Relaxed surfaces of Ba3GaGe3 (Imm2)

Miller indices refer to the conventional cell with roughly a = 4.4 Å, b = 5.1 Å, c = 19.9 Å. A slab's termination, or an adsorbate's site, needn't be the most stable one. Unless it was free, the lattice is the bulk crystal's, which may come from another functional.

A (001) slab (3 Ba, 1 Ga and 3 Ge atoms), relaxed in RPBE with the first 4 atoms held:
7
Lattice="4.3979 0 0 0 5.135 0 0 0 23.1294" pbc="T T F"
Ba 0 0 6.678
Ge 2.199 2.567 7.503
Ge 0 2.567 9.012
Ba 2.199 0 10.216
Ga 0 2.567 11.601
Ge 2.199 2.567 13.015
Ba 0 0 13.973

A (001) slab with O added as an adsorbate (6 Ba, 2 Ga, 6 Ge and 1 O atoms), relaxed in RPBE with the first 8 atoms held:
15
Lattice="4.3979 5.135 0 -4.3979 5.135 0 0 0 23.1294" pbc="T T F"
Ba 0 0 6.656
Ba 0 5.135 6.656
Ge -2.199 2.567 7.614
Ge 2.199 2.567 7.614
Ga 0 2.567 9.029
Ga 0 7.702 9.029
Ba -2.199 5.135 10.414
Ba 2.199 5.135 10.414
Ge -0.011 2.675 11.619
Ge 0.011 7.811 11.619
Ge 2.199 7.587 13.122
Ge -2.199 7.358 13.192
Ba 0.109 4.934 14.083
Ba -0.109 10.069 14.083
O 2.2 3.643 14.438

A (001) slab with O added as an adsorbate (6 Ba, 2 Ga, 6 Ge and 1 O atoms), relaxed in RPBE with the first 8 atoms held:
15
Lattice="4.3979 5.135 0 -4.3979 5.135 0 0 0 23.1294" pbc="T T F"
Ba 0 0 6.678
Ba 0 5.135 6.678
Ge -2.199 2.567 7.503
Ge 2.199 2.567 7.503
Ge 0 2.567 9.012
Ge 0 7.702 9.012
Ba -2.199 5.135 10.216
Ba 2.199 5.135 10.216
Ga 0.032 2.685 11.597
Ga -0.032 7.82 11.597
Ge 2.199 7.43 13.028
Ge -2.199 7.593 12.987
Ba -0.11 4.915 14.098
Ba 0.11 10.05 14.098
O -2.199 3.646 14.403

A (001) slab (6 Ba, 2 Ga and 6 Ge atoms), relaxed in RPBE with the first 8 atoms held:
14
Lattice="4.3979 5.135 0 -4.3979 5.135 0 0 0 23.1294" pbc="T T F"
Ba 0 0 6.656
Ba 0 5.135 6.656
Ge -2.199 2.567 7.614
Ge 2.199 2.567 7.614
Ga 0 2.567 9.029
Ga 0 7.702 9.029
Ba -2.199 5.135 10.414
Ba 2.199 5.135 10.414
Ge -0.001 2.57 11.624
Ge 0.001 7.705 11.624
Ge -2.199 2.579 13.13
Ge 2.199 2.574 13.124
Ba 0 0.007 13.945
Ba -0.001 5.142 13.945

A (001) slab with CO added as an adsorbate (6 Ba, 1 C, 2 Ga, 6 Ge and 1 O atoms), relaxed in RPBE with the first 8 atoms held:
16
Lattice="4.3979 5.135 0 -4.3979 5.135 0 0 0 23.1294" pbc="T T F"
Ba 0 0 6.656
Ba 0 5.135 6.656
Ge -2.199 2.567 7.614
Ge 2.199 2.567 7.614
Ga 0 2.567 9.029
Ga 0 7.702 9.029
Ba -2.199 5.135 10.414
Ba 2.199 5.135 10.414
Ge -0.002 2.568 11.614
Ge -0.002 7.69 11.616
Ge 2.186 2.597 13.112
Ge 2.197 7.696 13.108
Ba 0.02 5.144 14.03
Ba 4.383 5.149 14.023
C -2.373 5.382 16.029
O -1.414 5.437 16.708

A (001) slab with CO added as an adsorbate (6 Ba, 1 C, 2 Ga, 6 Ge and 1 O atoms), relaxed in RPBE with the first 8 atoms held:
16
Lattice="4.3979 5.135 0 -4.3979 5.135 0 0 0 23.1294" pbc="T T F"
Ba 0 0 6.678
Ba 0 5.135 6.678
Ge -2.199 2.567 7.503
Ge 2.199 2.567 7.503
Ge 0 2.567 9.012
Ge 0 7.702 9.012
Ba -2.199 5.135 10.216
Ba 2.199 5.135 10.216
Ga -0.002 2.554 11.599
Ga -0.002 7.714 11.597
Ge -2.203 2.572 12.972
Ge -2.202 7.695 12.971
Ba -4.389 5.134 14.055
Ba 0.006 5.136 14.061
C 2.041 5.181 16.116
O 3.008 5.192 16.788

A (001) slab with CO added as an adsorbate (6 Ba, 1 C, 2 Ga, 6 Ge and 1 O atoms), relaxed in RPBE with the first 8 atoms held:
16
Lattice="4.3979 5.135 0 -4.3979 5.135 0 0 0 23.1294" pbc="T T F"
Ba 0 0 6.656
Ba 0 5.135 6.656
Ge -2.199 2.567 7.614
Ge 2.199 2.567 7.614
Ga 0 2.567 9.029
Ga 0 7.702 9.029
Ba -2.199 5.135 10.414
Ba 2.199 5.135 10.414
Ge 0 2.575 11.61
Ge 0 7.69 11.59
Ge -2.204 2.582 13.102
Ge 2.204 2.581 13.102
Ba 0 5.081 14.035
Ba -0.001 0.084 14.055
C -0.015 2.353 15.904
O -0.022 3.337 16.551

A (001) slab (6 Ba, 2 Ga and 6 Ge atoms), relaxed in r2SCAN with the first 6 atoms held:
14
Lattice="4.2946 0 0 0 5.0703 0 0 0 32.9096" pbc="T T F"
Ga 0 2.535 12.769
Ge 2.147 2.535 14.13
Ba 0 0 15.12
Ba 2.147 2.535 17.789
Ge 0 0 18.672
Ge 2.147 0 20.137
Ba 0 0 7.933
Ge 2.147 2.535 8.791
Ge 0 2.535 10.256
Ba 2.147 0 11.423
Ba 0 2.535 21.303
Ga 2.147 0 22.653
Ge 0 0 24.01
Ba 2.147 2.535 25.016
